Relaxed structures: amorphous SiO2/HfO2 with an oxide layer of 75% Y and 25% Zr

Each slab has the added oxide between SiO2 below and HfO2 above. Learned potentials melted, quenched and relaxed it. DFT then relaxed only its middle, for up to 12 steps.

A slab (Hf24O109Si24Y6Zr2), relaxed in r2SCAN:
165
Lattice="10.5 0 0 0 10.5 0 0 0 29" pbc="T T F"
O 7.79 6.24 5.212
O 10.41 6.859 5.202
O 4.939 6.402 5.263
O 6.233 4.165 5.437
O 9.533 4.225 5.542
O 2.525 7.428 5.587
O 0.733 9.463 5.573
O 2.498 0.951 5.752
O 7.831 2.153 5.834
Si 6.339 5.727 5.767
Si 9.263 5.832 5.794
O 10.414 1.648 5.858
Si 0.988 7.881 5.922
O 5.089 1.95 5.996
Si 1.001 0.464 6.2
Si 6.422 2.822 6.304
Si 9.294 2.764 6.268
Si 3.802 6.824 6.379
Si 3.625 1.691 6.663
O 2.949 3.075 7.15
O 4.55 7.909 7.344
O 3.467 5.588 7.412
O 6.349 5.993 7.374
O 9.305 6.053 7.419
O 0.857 7.606 7.525
O 0.977 0.293 7.806
O 1.061 4.887 7.761
O 7.126 8.416 7.849
O 3.947 0.714 7.897
O 9.174 3.035 7.891
O 6.599 3.22 7.891
Si 2.572 4.368 8.024
Si 5.906 7.375 8.079
Si 0.24 6.236 8.154
O 9.079 9.995 8.537
O 6.504 0.295 8.642
Si 7.905 3.385 8.868
Si 7.565 9.588 8.868
Si 4.927 0.371 9.142
Si 0.089 10.28 9.051
O 7.986 4.873 9.539
O 2.725 3.992 9.583
O 5.571 7.168 9.638
O 10.45 6.003 9.734
O 4.351 9.476 9.72
O 0.707 9.087 9.945
O 10.498 1.008 10.076
O 8.264 2.519 10.222
O 4.875 1.544 10.279
Si 8.997 5.788 10.466
O 8.504 7.314 10.512
Si 4.515 8.063 10.523
O 7.412 9.508 10.501
O 3.177 7.152 10.721
Si 9.783 2.172 10.85
O 0.41 3.342 10.869
Si 1.997 3.703 11.006
Si 8.228 8.549 11.508
Si 0.685 8.989 11.599
O 2.83 2.486 11.744
Si 4.439 2.033 11.769
O 2.118 5.023 11.903
O 8.881 5.199 11.981
O 0.98 7.443 12.004
O 5.05 8.355 11.967
O 9.601 9.321 12.012
Si 2.386 6.636 12.072
O 9.248 1.855 12.329
O 5.29 3.341 12.26
O 1.647 9.997 12.338
Y 7.459 3.561 12.572
O 7.506 8.085 12.843
O 4.584 0.835 12.856
O 3.201 6.679 13.465
Y 5.579 9.251 13.696
Y 2.659 0.49 13.914
Y 4.55 5.037 14.016
Y 8.506 6.505 13.954
Hf 9.163 0.829 14.082
O 6.805 5.046 14.055
O 8.039 2.599 14.433
O 7.348 10.455 14.369
O 0.574 1.117 14.536
O 10.364 7.307 14.511
O 3.714 9.323 14.871
O 3.301 3.646 15.033
O 9.657 9.674 15.367
O 7.203 7.918 15.569
O 4.921 6.445 15.737
O 2.464 1.373 16.076
Y 3.151 7.661 16.179
Hf 7.582 2.653 16.334
Si 2.537 3.006 16.281
O 8.876 6.011 16.336
Zr 10.246 7.799 16.327
Hf 7.627 9.759 16.258
O 9.083 1.271 16.351
Hf 0.541 0.668 16.525
O 1.003 3.483 16.631
O 1.289 6.423 16.69
O 6.482 1.016 16.792
Zr 6.678 6.227 16.753
O 6.245 4.112 16.961
O 1.316 9.283 17.019
O 8.874 3.696 17.495
Hf 10.482 5.028 17.58
O 3.337 3.227 17.692
O 8.944 9.166 17.656
O 5.795 9.256 17.657
O 5.098 6.09 18.38
O 1.419 1.03 18.518
O 3.407 8.166 18.503
O 10.055 6.828 18.566
O 7.237 7.154 18.57
Hf 6.129 0.528 18.747
Hf 5.137 4.13 18.767
O 7.829 1.478 18.995
Hf 1.904 9.488 19.011
O 4.913 2.023 19.075
Hf 5.385 7.963 19.162
Hf 8.89 8.161 19.344
Hf 8.642 3.197 19.427
Hf 2.887 2.136 19.451
O 10.422 4.201 19.552
O 3.49 0.012 19.805
O 6.996 4.242 19.762
O 0.072 9.369 19.845
O 3.49 4.107 19.912
O 6.934 9.438 19.878
O 1.813 3.01 21.464
O 5.311 3.008 21.464
O 8.812 3.009 21.465
O 1.81 8.259 21.466
O 5.312 8.259 21.468
O 8.812 8.259 21.468
O 1.813 0.284 21.66
O 5.314 0.283 21.66
O 8.811 0.283 21.665
O 1.815 5.534 21.657
O 5.311 5.534 21.661
O 8.813 5.532 21.664
Hf 0.064 4.42 21.948
Hf 3.563 4.42 21.949
Hf 7.061 4.42 21.949
Hf 3.562 9.671 21.949
Hf 0.062 9.669 21.952
Hf 7.062 9.67 21.954
Hf 1.814 1.756 23.047
Hf 5.313 1.755 23.048
Hf 8.812 1.755 23.049
Hf 1.814 7.004 23.048
Hf 5.312 7.005 23.05
Hf 8.813 7.005 23.05
O 0.063 3.046 23.419
O 3.562 3.048 23.421
O 7.058 3.047 23.42
O 0.062 8.295 23.422
O 3.558 8.298 23.419
O 7.062 8.297 23.425
O 0.063 0.607 23.475
O 3.564 0.608 23.474
O 7.061 0.608 23.479
O 0.066 5.855 23.473
O 3.563 5.857 23.477
O 7.061 5.858 23.474

A slab (Hf24O109Si24Y6Zr2), relaxed in r2SCAN:
165
Lattice="10.5 0 0 0 10.5 0 0 0 29" pbc="T T F"
O 8.519 3.264 5.337
O 7.074 5.351 5.266
O 4.987 6.878 5.426
O 9.658 9.838 5.458
O 0.181 1.954 5.606
O 0.359 4.674 5.618
O 10.15 7.222 5.629
O 5.812 2.971 5.705
O 3.707 4.437 5.741
O 2.232 6.563 5.696
O 7.643 7.976 5.707
Si 7.146 3.866 5.935
Si 6.57 6.749 5.917
Si 9.993 3.36 6.029
Si 3.713 6.039 6.089
Si 9.18 8.419 6.134
Si 0.732 6.16 6.198
Si 0.029 0.477 6.257
O 3.584 1.677 6.349
Si 4.358 3.107 6.438
O 1.559 10.446 6.466
Si 2.772 0.63 7.308
O 6.54 6.491 7.505
O 9.819 3.483 7.64
O 7.267 3.893 7.56
O 9.779 0.637 7.702
O 3.912 6.239 7.693
O 0.684 6.24 7.828
O 9.44 8.628 7.753
O 3.672 9.899 7.91
O 4.418 3.445 8.009
O 2.139 1.494 8.536
Si 8.556 4.02 8.514
Si 5.299 6.483 8.517
O 8.817 5.601 8.838
Si 9.726 9.904 8.778
Si 10.321 6.107 9.177
O 5.23 7.964 9.158
Si 4.189 9.227 9.344
Si 4.346 3.823 9.549
O 5.279 5.261 9.652
O 0.561 10.325 9.708
Si 1.484 1.15 9.962
O 8.389 3.32 9.973
O 10.194 7.468 10.023
O 8.697 9.596 10.007
O 0.568 5.053 10.083
O 4.987 10.401 10.137
O 2.901 4.111 10.152
O 4.975 2.561 10.298
O 3.004 8.605 10.277
O 0.764 2.486 10.506
Si 1.418 3.949 10.84
O 2.784 1.018 10.911
Si 4.394 1.185 10.944
Si 9.028 8.22 10.861
O 7.716 7.437 11.213
Si 8.455 3.296 11.666
Y 6.118 6.127 11.681
Si 3.106 8.303 11.903
O 7.021 3.999 12.149
O 8.595 1.784 12.222
O 9.638 4.242 12.243
O 4.585 7.711 12.207
O 9.859 8.6 12.273
O 1.548 4.227 12.426
O 1.894 7.231 12.415
O 4.855 1.306 12.452
O 2.749 9.608 12.734
O 4.451 4.911 12.773
Si 0.472 7.691 13.177
Y 8.889 0.088 13.429
O 6.728 10.158 13.353
Si 0.269 4.496 13.565
O 10.271 6.265 13.604
Si 5.558 0.724 13.774
O 6.618 6.231 13.795
Zr 5.957 4.078 13.997
Hf 3.204 5.528 14.153
Y 5.912 8.262 14.228
O 0.752 8.698 14.388
O 6.144 2.055 14.509
O 1.433 4.681 14.569
O 4.498 10.366 14.633
O 1.458 1.155 14.728
O 9.846 3.597 14.651
Zr 2.392 10.007 14.677
O 3.838 7.311 14.85
O 8.043 8.235 15.245
Y 8.564 6.063 15.296
O 8.435 0.471 15.446
O 4.304 4.442 15.396
O 7.294 4.36 15.366
Y 1.005 2.795 16.053
Y 7.739 2.436 16.174
O 5.786 8.746 16.459
O 2.706 9.235 16.62
Hf 7.692 9.57 16.747
Hf 4.1 7.737 16.827
O 2.886 6.096 17.243
O 9.336 5.434 17.263
O 9.658 2.612 17.358
O 5.555 6.207 17.428
O 6.762 0.775 17.525
O 6.086 3.33 17.52
O 2.51 3.54 17.575
Hf 4.351 4.402 17.644
O 1.738 1.036 17.733
O 9.499 9.908 17.729
O 7.729 8.043 18.569
Hf 2.261 9.73 18.552
Hf 9.489 4.381 18.845
O 3.637 8.129 18.812
O 0.921 8.061 18.911
Hf 9.599 1.333 18.997
Hf 6.193 1.979 19.013
Hf 2.282 6.508 19.096
Hf 6.333 6.713 19.138
Hf 2.449 2.224 19.171
O 4.37 2.918 19.237
O 8.056 2.73 19.303
Hf 9.503 8.775 19.335
O 3.686 0.325 19.477
O 0.47 2.766 19.52
O 0.657 5.385 19.598
O 7.7 5.399 19.586
O 4.189 5.538 19.558
O 0.513 10.406 19.702
O 8.098 10.487 19.719
O 2.443 1.467 21.249
O 5.948 1.464 21.248
O 5.948 6.714 21.245
O 9.449 6.715 21.246
O 9.446 1.466 21.252
O 2.443 6.718 21.25
O 2.447 4.188 21.445
O 5.947 4.186 21.439
O 9.447 4.187 21.447
O 2.446 9.439 21.447
O 5.947 9.436 21.442
O 9.446 9.438 21.442
Hf 0.695 0.053 21.734
Hf 4.197 0.051 21.731
Hf 7.697 0.053 21.732
Hf 0.697 5.303 21.734
Hf 4.197 5.302 21.73
Hf 7.697 5.301 21.728
Hf 2.446 2.715 22.834
Hf 5.946 2.716 22.831
Hf 9.446 2.715 22.838
Hf 2.445 7.966 22.835
Hf 5.947 7.964 22.831
Hf 9.445 7.965 22.832
O 0.696 1.421 23.209
O 4.196 1.419 23.203
O 7.697 1.421 23.208
O 0.694 6.67 23.208
O 4.198 6.668 23.204
O 7.697 6.67 23.201
O 0.697 3.863 23.261
O 4.197 3.861 23.257
O 7.693 3.863 23.259
O 0.693 9.113 23.259
O 4.197 9.11 23.258
O 7.695 9.112 23.259

A slab (Hf24O109Si24Y6Zr2), relaxed in r2SCAN:
165
Lattice="10.5 0 0 0 10.5 0 0 0 29" pbc="T T F"
O 1.726 0.815 5.131
O 8.563 4.352 5.185
O 4.494 1.259 5.33
O 8.873 7.211 5.265
O 9.904 9.843 5.253
O 7.326 1.817 5.455
O 9.898 2.016 5.49
O 2.766 3.223 5.513
O 5.592 3.574 5.737
Si 0.227 0.651 5.794
Si 2.967 1.622 5.824
Si 8.208 5.837 5.841
O 6.58 5.995 5.794
Si 8.563 2.838 5.871
Si 5.797 2.002 5.998
O 1.761 5.754 6.017
Si 9.53 8.482 6.08
Si 2.728 4.519 6.466
Si 5.654 4.928 6.602
O 0.451 7.987 6.634
O 4.114 5.325 6.728
Si 1.43 6.865 7.168
O 8.553 8.902 7.294
O 0.432 0.506 7.409
O 2.876 1.287 7.418
O 8.64 5.703 7.412
O 8.455 3.114 7.485
O 5.712 1.647 7.569
O 2.737 7.598 7.799
O 2.188 3.916 7.882
O 6.353 4.644 8.049
Si 7.969 4.474 8.259
Si 1.719 0.686 8.393
O 0.811 6.047 8.42
O 6.681 10.021 8.711
Si 8.082 9.222 8.791
O 2.389 9.856 8.928
Si 6.033 1.002 9.003
Si 1.822 4.943 9.09
Si 2.408 8.318 9.265
O 3.228 5.572 9.623
O 9.235 10.027 9.578
O 4.629 1.153 9.816
O 1.355 1.429 9.782
O 8.382 4.514 9.793
O 8.014 7.875 9.8
O 5.672 6.81 9.865
O 7.087 1.752 10.005
O 1.021 7.935 10.009
O 1.131 4.189 10.305
O 3.555 8.053 10.352
Si 4.175 6.567 10.471
Si 6.852 7.308 10.841
Zr 10.077 8.882 10.947
Si 4.155 1.761 11.252
O 3.376 3.206 11.315
Si 1.499 0.987 11.362
Si 8.27 4.678 11.397
Si 7.049 1.832 11.64
Si 1.831 3.66 11.666
O 7.263 5.956 11.694
O 3.056 0.698 11.79
O 0.632 10.25 11.829
O 6.475 8.509 11.894
O 7.75 3.259 12.024
O 9.66 5.16 12.006
O 4.349 6.068 11.97
O 5.495 1.932 12.144
O 1.05 2.322 12.16
O 7.639 0.464 12.304
O 8.914 8.597 12.515
O 1.606 4.761 12.807
Si 7.54 9.389 12.845
Si 0.1 5.164 13.344
Zr 5.156 5.78 13.756
O 0.135 6.545 14.101
O 9.997 3.954 14.26
O 7.32 9.373 14.44
O 3.701 5.071 14.735
O 6.918 5.271 14.728
O 5.412 7.468 14.678
O 10.317 1.18 15.712
O 2.09 8.83 15.671
O 7.064 1.987 15.797
Hf 7.343 7.294 15.753
Y 1.913 0.454 15.947
O 2.077 2.686 15.938
Hf 0.07 3.219 15.938
Y 8.471 0.064 16.084
Y 0.646 7.248 16.058
O 4.177 0.274 16.233
O 9.09 8.208 16.169
Y 4.23 8.485 16.24
Hf 7.063 4.004 16.345
Hf 3.02 4.422 16.506
O 4.958 3.515 16.584
O 1.016 4.947 16.57
Hf 5.466 1.534 17.014
O 3.295 6.528 17.11
O 6.279 8.135 17.106
O 8.961 3.561 17.155
O 7.421 5.853 17.235
O 6.833 0.186 17.707
O 1.891 0.134 18.148
O 9.396 0.151 18.212
O 6.678 3.322 18.295
O 1.039 7.328 18.324
O 2.909 3.799 18.532
O 4.157 8.762 18.632
O 4.691 1.469 18.96
Hf 3.033 7.062 18.999
Y 6.465 6.971 19.06
Hf 8.491 3.588 19.221
O 10.274 2.327 19.314
O 4.623 5.894 19.432
Hf 3.447 10.487 19.43
Hf 7.795 10.476 19.369
Hf 0.431 0.175 19.544
O 10.029 5.001 19.471
Hf 1.233 3.678 19.616
Y 4.986 3.734 19.612
Hf 10.469 7.002 19.871
O 9.876 8.929 19.975
O 7.702 1.844 20.14
O 7.407 5.172 20.095
O 7.187 8.765 20.104
O 2.112 1.68 20.175
O 1.907 5.632 20.166
O 2.135 8.98 20.18
O 0.765 0.101 21.741
O 6.014 0.102 21.747
O 0.767 3.601 21.74
O 6.017 3.602 21.746
O 0.765 7.103 21.742
O 6.015 7.104 21.747
O 3.293 0.103 21.941
O 8.542 0.103 21.944
O 3.296 3.602 21.94
O 8.544 3.603 21.944
O 3.294 7.102 21.941
O 8.542 7.105 21.944
Hf 2.182 1.853 22.224
Hf 7.431 1.854 22.232
Hf 2.183 5.351 22.225
Hf 7.433 5.353 22.23
Hf 2.181 8.852 22.225
Hf 7.429 8.854 22.234
Hf 4.765 0.102 23.331
Hf 10.018 0.102 23.328
Hf 4.768 3.601 23.331
Hf 10.02 3.602 23.328
Hf 4.765 7.101 23.331
Hf 10.018 7.103 23.328
O 0.813 1.853 23.696
O 6.062 1.852 23.703
O 0.814 5.35 23.696
O 6.062 5.352 23.701
O 0.813 8.853 23.699
O 6.061 8.852 23.706
O 3.62 1.853 23.754
O 8.873 1.853 23.757
O 3.621 5.352 23.755
O 8.874 5.355 23.756
O 3.62 8.852 23.753
O 8.873 8.854 23.757

A slab (Hf24O109Si24Y6Zr2), relaxed in r2SCAN:
165
Lattice="10.5 0 0 0 10.5 0 0 0 29" pbc="T T F"
O 9.453 1.031 5.232
O 2.692 1.472 5.245
O 0.976 9.902 5.224
O 9.105 8.671 5.431
O 3.424 9.337 5.418
O 3.265 4.152 5.467
O 4.354 6.725 5.49
O 8.498 3.562 5.614
Si 9.963 10.041 5.744
Si 2.359 10.477 5.839
O 0.69 3.065 5.863
O 5.934 4.643 5.902
Si 9.647 2.476 6.027
Si 2.338 2.895 5.995
O 8.193 6.123 5.958
Si 4.397 5.188 6.105
Si 4.208 8.184 6.237
Si 7.524 4.675 6.342
O 5.645 8.907 6.516
Si 8.807 7.499 6.564
O 10.143 7.243 7.427
O 9.979 10.101 7.366
O 2.252 0.192 7.472
O 9.347 2.107 7.59
O 2.799 2.696 7.552
O 3.351 7.867 7.591
O 7.481 0.161 7.718
O 3.961 5.355 7.674
O 7.769 8.031 7.671
Si 6.704 9.219 7.701
O 7.533 4.379 7.929
Si 9.003 0.622 8.148
Si 2.952 1.328 8.416
Si 3.072 6.487 8.426
O 1.5 6.109 8.559
O 4.458 0.77 8.68
Si 10.474 6.487 8.83
O 5.962 9.132 9.109
O 9.621 5.124 9.168
Si 8.037 4.704 9.412
O 9.137 0.378 9.727
Si 4.997 10.277 9.847
O 2.34 1.694 9.885
O 3.609 6.795 9.946
O 7.451 6.081 10.03
O 10.269 7.607 10.011
O 4.488 3.087 10.26
O 7.314 3.512 10.312
Y 7.879 9.18 10.514
O 3.867 9.349 10.503
O 6.05 0.298 10.937
Si 2.98 2.869 10.882
O 1.995 4.168 10.956
Si 5.83 3.536 11.093
Si 4.163 7.823 11.074
O 5.515 5.1 11.338
O 5.823 7.657 11.28
Si 6.689 6.266 11.476
O 10.127 3.237 11.641
Si 10.039 7.31 11.636
O 8.455 7.545 11.802
O 0.132 5.857 11.893
Si 0.726 4.342 12.015
O 8.279 10.328 12.199
Y 9.858 1.279 12.28
O 3.129 2.385 12.398
O 5.903 2.577 12.43
O 0.292 8.468 12.504
O 3.578 7.844 12.562
Hf 6.682 0.672 12.92
O 7.24 5.752 12.913
O 1.137 4.184 13.565
O 5.941 9.591 13.745
O 0.434 0.257 13.885
O 8.191 1.694 13.895
Si 0.295 9.123 14.016
Zr 4.172 2.708 14.1
Hf 4.092 9.053 14.087
O 3.722 0.53 14.227
O 5.094 4.549 14.184
Si 6.463 5.368 14.291
O 1.763 8.811 14.742
O 9.59 8.646 14.946
O 7.715 4.617 15.1
O 6.396 6.741 15.133
O 2.676 2.754 15.439
O 5.758 2.332 15.52
Hf 1.279 4.387 15.54
Hf 8 2.729 15.571
Y 1.992 0.662 15.654
O 3.944 8.031 15.745
O 2.854 5.526 15.761
O 0.327 6.21 15.759
Y 8.668 6.861 15.767
O 9.949 3.041 16.087
Hf 2.073 7.292 16.234
O 3.583 0.178 17.089
Y 5.292 6.742 17.055
O 7.525 2.294 17.467
Zr 5.342 2.743 17.526
O 0.946 1.083 17.582
O 1.229 4.269 17.647
O 7.63 6.848 17.621
O 1.192 8.612 17.59
O 5.92 4.64 17.709
O 5.678 8.761 17.777
O 8.166 10.015 17.966
O 3.153 6.763 18.127
Si 4.687 9.981 18.085
Hf 10.249 2.89 18.173
O 5.465 0.898 18.441
Hf 10.149 9.941 18.376
O 3.649 3.17 18.646
O 9.091 4.358 18.759
Y 2.562 1.154 19.232
O 9.465 1.298 19.204
Hf 2.305 4.65 19.247
Hf 7.551 8.254 19.163
Hf 7.459 1.061 19.286
Hf 7.283 4.776 19.268
O 9.501 8.298 19.253
O 3.695 9.566 19.327
Hf 2.174 8.133 19.367
O 6.497 2.945 19.767
O 1.175 2.995 19.798
O 1.329 6.352 19.885
O 6.459 6.514 19.864
O 1.113 9.937 19.857
O 6.615 9.881 19.985
O 2.402 1.173 21.502
O 7.652 1.172 21.504
O 2.401 4.667 21.5
O 7.651 4.669 21.505
O 2.4 8.172 21.497
O 7.649 8.17 21.503
O 5.123 1.168 21.692
O 10.374 1.175 21.698
O 5.123 4.665 21.697
O 10.372 4.671 21.696
O 5.122 8.166 21.694
O 10.372 8.172 21.698
Hf 0.991 2.923 21.986
Hf 6.241 2.917 21.985
Hf 0.986 6.421 21.982
Hf 6.237 6.417 21.985
Hf 0.988 9.923 21.984
Hf 6.239 9.918 21.985
Hf 3.656 1.167 23.085
Hf 8.904 1.172 23.089
Hf 3.652 4.664 23.086
Hf 8.904 4.669 23.089
Hf 3.65 8.166 23.083
Hf 8.901 8.17 23.088
O 2.36 2.921 23.461
O 4.803 2.913 23.511
O 7.61 2.92 23.462
O 10.052 2.923 23.515
O 2.356 6.422 23.453
O 4.797 6.415 23.509
O 7.606 6.423 23.46
O 10.048 6.419 23.511
O 2.358 9.918 23.457
O 4.8 9.917 23.507
O 7.607 9.92 23.46
O 10.049 9.922 23.509

A slab (Hf24O109Si24Y6Zr2), relaxed in r2SCAN:
165
Lattice="10.5 0 0 0 10.5 0 0 0 29" pbc="T T F"
O 9.097 1.572 5.2
O 8.231 4.339 5.289
O 7.171 6.848 5.29
O 8.261 9.441 5.346
O 0.413 10.182 5.59
Si 9.341 0.075 5.851
O 3.192 10.084 5.941
Si 8.939 3.014 5.992
O 5.529 4.785 5.961
Si 7.1 5.345 5.971
Si 7.196 8.347 5.978
O 5.653 8.899 5.996
O 5.599 0.946 6.175
O 2.897 3.779 6.414
O 10.487 3.394 6.503
Si 4.717 10.113 6.561
Si 1.708 10.411 6.573
O 1.726 1.472 7.012
O 7.702 2.66 7.016
Si 4.393 4.19 7.019
Si 1.526 3.075 7.077
Si 6.295 1.896 7.313
O 9.164 0.213 7.469
O 7.541 5.536 7.53
O 7.702 8.119 7.508
O 5.116 2.912 7.715
O 1.435 9.415 7.83
O 4.487 10.1 8.17
O 4.138 5.215 8.252
O 3.351 7.727 8.274
O 6.744 0.899 8.504
Si 7.386 6.855 8.474
O 1.603 3.578 8.61
Si 8.28 0.438 8.79
Si 4.312 6.628 8.981
O 5.848 6.997 8.973
Si 2.245 8.683 9.021
O 9.069 1.574 9.658
Si 4.434 10.241 9.739
O 8.255 6.659 9.798
O 8.027 9.77 9.929
O 1.44 7.686 10.018
O 4.714 1.27 10.127
O 2.913 9.764 10.056
Si 1.536 3.69 10.216
O 5.476 9.204 10.361
O 3.818 6.544 10.521
O 2.787 2.837 10.775
O 1.593 5.211 10.807
O 0.135 3.247 10.873
Si 2.283 6.694 11.013
Si 9.715 1.891 11.12
Si 6.916 9.415 11.08
Si 4.188 2.239 11.284
Si 7.976 6.589 11.421
O 0.261 0.778 11.631
O 5.303 3.333 11.652
O 6.701 5.585 11.764
O 7.408 8.076 11.833
O 9.311 6.158 12.138
O 6.514 0.05 12.192
O 8.664 2.258 12.3
O 3.945 1.197 12.545
Si 5.876 4.505 12.627
O 2.191 6.962 12.585
Si 5.138 0.103 13.118
Y 0.542 5.375 13.06
O 4.357 9.213 13.135
Y 1.518 0.986 13.232
O 2.178 3.416 13.308
O 4.456 5.169 13.264
O 6.697 3.995 13.922
Si 3.29 4.233 14.128
Y 4.021 7.384 14.197
Zr 8.608 2.437 14.309
O 9.669 4.278 14.409
O 5.604 0.759 14.498
O 0.05 1.759 14.618
O 0.948 9.611 14.552
O 0.123 6.92 14.794
O 2.46 5.392 14.923
O 4.219 3.336 15.089
O 8.271 0.59 15.279
Si 0.901 8.217 15.398
O 5.066 8.86 15.724
O 2.501 7.891 15.762
Hf 6.074 4.396 15.979
Zr 9.578 5.416 16.001
O 7.561 2.988 16.099
O 7.668 5.958 16.126
Hf 6.482 10.424 16.103
Y 10.297 0.299 16.227
O 4.691 5.944 16.194
O 0.218 8.646 16.837
Y 3.359 2.252 16.871
Hf 2.736 5.777 17.046
O 4.753 0.406 17.211
O 9.773 3.774 17.215
Hf 3.691 9.121 17.183
O 7.576 9.061 17.178
O 2.06 0.37 17.306
O 0.577 6.063 17.345
O 5.029 3.429 17.47
O 2.079 3.919 17.456
O 6.987 0.923 17.996
Y 7.047 6.99 18.038
Hf 8.129 2.767 18.149
O 9.455 0.858 18.192
O 6.976 4.628 18.167
O 5.077 7.973 18.166
O 2.538 7.627 18.278
Hf 0.448 7.659 18.803
Hf 0.449 4.096 18.934
O 3.67 5.512 18.938
O 8.964 7.938 18.943
Hf 8.259 9.886 18.876
O 3.67 1.904 19.125
Hf 5.303 0.722 19.238
Hf 5.299 4.242 19.288
Hf 2.042 0.63 19.375
O 3.717 9.735 19.357
O 9.223 3.422 19.566
Hf 4.077 7.376 19.738
O 1.157 2.392 19.782
O 6.259 2.5 19.841
O 0.779 5.94 19.843
O 0.919 9.432 19.778
O 5.865 6.157 19.896
O 6.49 9.613 19.853
O 2.512 0.716 21.494
O 7.764 0.723 21.5
O 2.514 4.219 21.495
O 7.764 4.213 21.5
O 2.514 7.717 21.499
O 7.763 7.718 21.499
O 5.236 0.719 21.689
O 10.485 0.717 21.689
O 5.236 4.217 21.693
O 10.486 4.219 21.691
O 5.237 7.717 21.694
O 10.485 7.718 21.693
Hf 1.101 2.468 21.975
Hf 6.354 2.468 21.986
Hf 1.102 5.969 21.981
Hf 6.351 5.967 21.983
Hf 1.101 9.468 21.979
Hf 6.351 9.469 21.981
Hf 3.764 0.716 23.079
Hf 9.017 0.717 23.084
Hf 3.764 4.215 23.081
Hf 9.017 4.216 23.084
Hf 3.765 7.716 23.083
Hf 9.016 7.717 23.083
O 2.47 2.468 23.449
O 4.912 2.465 23.508
O 7.721 2.471 23.463
O 10.165 2.466 23.504
O 2.47 5.968 23.456
O 4.912 5.966 23.507
O 7.721 5.969 23.456
O 10.163 5.967 23.507
O 2.47 9.472 23.454
O 4.911 9.467 23.505
O 7.721 9.471 23.454
O 10.163 9.468 23.507

A slab (Hf24O109Si24Y6Zr2), relaxed in r2SCAN:
165
Lattice="10.5 0 0 0 10.5 0 0 0 30" pbc="T T F"
O 8.393 4.509 5.508
O 8.244 7.063 5.498
O 7.973 9.884 5.583
O 0.347 5.81 5.719
O 7.394 2.097 5.85
O 5.726 4.216 5.983
O 3.001 4.612 6.012
Si 9.213 5.822 6.034
O 9.852 1.128 6.186
Si 7.237 3.66 6.287
Si 8.273 8.459 6.339
Si 8.248 0.815 6.359
O 0.649 3.451 6.43
Si 1.443 4.853 6.522
O 4.195 2.248 6.619
Si 4.308 3.884 6.706
O 9.821 8.393 6.776
Si 0.405 1.994 7.066
O 1.873 1.411 7.317
O 1.326 9.439 7.586
Si 3.43 1.327 7.707
O 9.158 5.789 7.661
O 7.431 8.527 7.755
O 3.8 10.243 7.811
O 7.784 0.582 7.912
O 7.485 3.846 7.899
O 1.698 5.361 8.053
Si 0.031 8.687 8.179
O 4.382 4.26 8.31
O 3.086 7.684 8.373
Si 2.68 9.255 8.434
O 10.147 2.132 8.462
Si 8.338 4.94 8.757
Si 7.905 9.722 8.793
Si 1.965 6.646 8.992
O 0.535 7.417 9.049
O 9.495 9.501 9.123
O 3.798 1.893 9.179
Si 4.465 3.308 9.658
O 7.628 6.069 9.71
O 9.225 4.186 9.832
Si 10.043 2.814 9.9
O 2.606 9.442 10.052
O 6.973 9.793 10.103
O 0.982 3.32 10.437
O 5.881 3.288 10.487
O 2.091 5.989 10.477
O 9.142 1.78 10.736
O 0.593 0.163 10.838
O 3.434 3.789 10.803
Si 1.977 4.437 11.065
Si 7.902 6.371 11.29
Si 1.945 9.987 11.443
Si 9.768 0.584 11.623
O 7.128 7.757 11.729
Si 7.226 9.381 11.668
O 9.329 6.346 12.02
O 8.745 9.868 11.951
Si 6.365 3.676 12.055
O 7.065 5.191 12.11
O 2.827 0.561 12.208
O 1.787 4.621 12.623
O 1.432 8.898 12.565
O 6.228 10.085 12.731
O 7.371 2.641 12.76
O 5.028 3.935 12.907
O 10.149 1.21 13.04
Y 1.026 6.725 13.039
Y 3.42 2.395 13.136
Hf 8.687 1.972 14.247
Y 8.317 5.692 14.182
Si 5.91 0.116 14.274
O 2.79 6.896 14.43
O 4.71 1.184 14.45
O 9.359 3.821 14.538
Y 4.546 5.469 14.507
O 1.833 1.859 14.575
Y 1.112 10.301 14.565
O 10.188 6.88 14.659
O 7.223 0.757 14.998
O 3.309 3.859 14.982
O 5.467 9.377 15.213
O 6.494 4.896 15.283
O 9.777 0.557 15.38
O 7.664 7.417 15.421
Si 2.099 3.05 15.65
O 0.807 3.933 15.932
O 2.797 9.709 15.945
Si 9.708 3.873 16.313
Hf 2.824 7.604 16.307
O 8.614 2.606 16.447
O 4.819 6.939 16.418
O 8.929 5.318 16.513
Hf 9.516 7.457 16.491
O 0.703 8.598 16.52
Hf 6.423 8.371 16.669
Y 4.1 0.579 16.825
O 2.606 2.291 16.976
Hf 8.763 0.618 17.139
O 8.392 9.155 17.077
O 1.883 6.143 17.249
Zr 6.622 5.113 17.295
O 0.098 0.647 17.871
O 5.157 3.971 17.88
O 5.87 10.061 17.881
O 10.291 3.61 18.078
O 6.95 6.972 18.137
O 3.043 8.33 18.34
O 9.965 6.941 18.414
Zr 1.283 9.467 18.393
Hf 1.368 2.085 18.712
O 2.577 0.498 18.751
Hf 0.959 5.452 18.851
O 7.999 1.361 18.986
O 7.746 4.649 18.967
O 2.361 3.803 19.223
Hf 8.9 3.161 19.683
Hf 4.328 3.734 19.7
Hf 8.326 6.74 19.754
Hf 6.58 10.296 19.799
Hf 3.799 7.386 19.964
O 7.852 8.862 19.963
O 5.196 2.009 20.14
O 4.809 5.691 20.089
O 0.423 9.233 20.068
O 0.156 2.111 20.281
O 9.934 5.148 20.301
O 1.921 6.446 20.259
O 5.125 8.923 20.468
O 7.125 6.307 21.313
O 9.408 7.341 21.505
O 8.752 3.176 21.66
O 3.737 3.748 21.823
O 6.368 0.367 21.932
O 6.265 3.814 21.942
O 3.805 7.218 21.947
Hf 10.162 9.278 21.897
O 3.755 0.369 21.983
O 9.075 0.471 21.961
Hf 0.314 5.837 22.149
O 0.983 3.841 22.166
Hf 5.245 2.095 22.319
Hf 5.351 5.628 22.349
Hf 10.413 2.039 22.426
O 1.055 0.182 22.49
O 1.077 7.786 22.696
Hf 5.152 9.308 22.661
Hf 7.926 7.05 23.02
O 5.95 7.577 23.15
Hf 7.837 3.742 23.344
O 9.23 5.474 23.356
Hf 7.705 0.428 23.497
Hf 2.531 3.844 23.468
O 8.665 8.949 23.459
Hf 2.63 0.565 23.629
Hf 2.771 7.191 23.605
O 6.599 2.181 23.827
O 6.8 5.416 23.846
O 3.878 2.165 23.859
O 3.956 5.456 23.868
O 1.501 5.6 23.91
O 9.074 2.098 23.978
O 1.4 2.174 24.031
O 3.332 9.146 24.054
O 6.089 9.985 24.236
